Relaxed crystal structures

Cu11Mn13O32 (R3), relaxed in r2SCAN+U:
{"group": "R3", "cell": {"a": 11.71, "c": 14.531}, "sites": [["Cu", "3a", 0, 0, 0], ["Cu", "3a", 0, 0, 0.2332], ["Cu", "9b", 0.0002, 0.7487, 0.1161], ["Cu", "9b", 0.0051, 0.5115, 0.2464], ["Cu", "9b", 0.1639, 0.8225, 0.3186], ["Mn", "3a", 0, 0, 0.6152], ["Mn", "9b", 0.0036, 0.2569, 0.1167], ["Mn", "9b", 0.0802, 0.1663, 0.7888], ["Mn", "9b", 0.1614, 0.3378, 0.9487], ["Mn", "9b", 0.1635, 0.08, 0.4415], ["O", "3a", 0, 0, 0.3739], ["O", "3a", 0, 0, 0.8583], ["O", "9b", 0.0069, 0.4958, 0.3843], ["O", "9b", 0.0117, 0.2573, 0.8631], ["O", "9b", 0.0281, 0.7676, 0.8677], ["O", "9b", 0.0732, 0.9198, 0.5123], ["O", "9b", 0.0884, 0.4096, 0.0354], ["O", "9b", 0.0887, 0.1919, 0.0363], ["O", "9b", 0.1137, 0.6884, 0.0222], ["O", "9b", 0.1532, 0.0804, 0.7192], ["O", "9b", 0.1705, 0.3473, 0.1802], ["O", "9b", 0.1846, 0.0667, 0.2003]]}
